Relaxed crystal structures

LaZrF7 (P21), relaxed in r2SCAN:
{"group": "P2_1", "cell": {"a": 6.356, "b": 5.917, "c": 8.548, "beta": 102.53}, "sites": [["La", "2a", 0.1581, 0.25, 0.1879], ["Zr", "2a", 0.6897, 0.7401, 0.2764], ["F", "2a", 0.6461, 0.7314, 0.0361], ["F", "2a", 0.7362, 0.7492, 0.5165], ["F", "2a", 0.8972, 0.4782, 0.2926], ["F", "2a", 0.9288, 0.9669, 0.2875], ["F", "2a", 0.4576, 0.5056, 0.2694], ["F", "2a", 0.4551, -0.0234, 0.2563], ["F", "2a", -0.0608, 0.071, -0.0284]]}

LaSbF8 (Cccm), relaxed in r2SCAN:
{"group": "Cccm", "cell": {"a": 13.715, "b": 6.712, "c": 7.737}, "sites": [["La", "4a", 0, 0, 0.25], ["Sb", "4e", 0.25, 0.25, 0], ["F", "16m", 0.1534, 0.1984, 0.1731], ["F", "8l", 0.2163, 0.5181, 0], ["F", "8l", -0.0441, 0.1729, 0]]}

LaTaF8 (Cccm), relaxed in r2SCAN:
{"group": "Cccm", "cell": {"a": 13.787, "b": 6.765, "c": 7.751}, "sites": [["La", "4a", 0, 0, 0.25], ["Ta", "4e", 0.25, 0.25, 0], ["F", "16m", 0.1537, 0.192, 0.1728], ["F", "8l", 0.2126, 0.516, 0], ["F", "8l", -0.0409, 0.1745, 0]]}

LaBiF8 (Cccm), relaxed in r2SCAN:
{"group": "Cccm", "cell": {"a": 14.059, "b": 6.765, "c": 7.773}, "sites": [["La", "4a", 0, 0, 0.25], ["Bi", "4e", 0.25, 0.25, 0], ["F", "16m", 0.1488, 0.1995, 0.181], ["F", "8l", 0.2184, 0.5322, 0], ["F", "8l", -0.0431, 0.1709, 0]]}

LaSbF8 (Cccm), relaxed in PBEsol:
{"group": "Cccm", "cell": {"a": 13.085, "b": 8.106, "c": 7.685}, "sites": [["La", "4a", 0, 0, 0.25], ["Sb", "4e", 0.25, 0.25, 0], ["F", "16m", 0.1581, 0.1682, 0.176], ["F", "8l", 0.1813, 0.4519, 0], ["F", "8l", -0.0471, 0.141, 0]]}

LaNbF8 (Cccm), relaxed in r2SCAN:
{"group": "Cccm", "cell": {"a": 13.778, "b": 6.779, "c": 7.755}, "sites": [["La", "4a", 0, 0, 0.25], ["Nb", "4e", 0.25, 0.25, 0], ["F", "16m", 0.1535, 0.192, 0.1726], ["F", "8l", 0.2127, 0.5145, 0], ["F", "8l", -0.0412, 0.1737, 0]]}

LaSbF8 (P-1), relaxed in r2SCAN:
{"group": "P-1", "cell": {"a": 7.22, "b": 7.677, "c": 7.736, "alpha": 90.13, "beta": 98.96, "gamma": 92.94}, "sites": [["La", "2i", 0.0046, 0.5004, 0.2511], ["Sb", "1a", 0, 0, 0], ["Sb", "1h", 0.5, 0.5, 0.5], ["F", "2i", 0.0107, 0.6685, 0.5025], ["F", "2i", 0.0144, 0.1772, 0.8281], ["F", "2i", 0.0373, 0.8223, 0.8367], ["F", "2i", 0.184, 0.5006, 0.0229], ["F", "2i", 0.2578, 0.0275, 0.0702], ["F", "2i", 0.3309, 0.3328, 0.3722], ["F", "2i", 0.3434, 0.5, 0.6776], ["F", "2i", 0.3501, 0.6674, 0.3754]]}

La(AsF6)F2 (C2/c), relaxed in r2SCAN:
{"group": "C2/c", "cell": {"a": 10.908, "b": 8.996, "c": 7.577, "beta": 99.27}, "sites": [["La", "4e", 0, -0.0182, 0.25], ["As", "4c", 0.25, 0.25, 0], ["F", "8f", 0.1747, 0.1693, 0.1636], ["F", "8f", 0.107, 0.291, -0.1261], ["F", "8f", 0.2448, 0.0808, -0.1116], ["F", "8f", -0.0772, 0.1141, -0.0049]]}
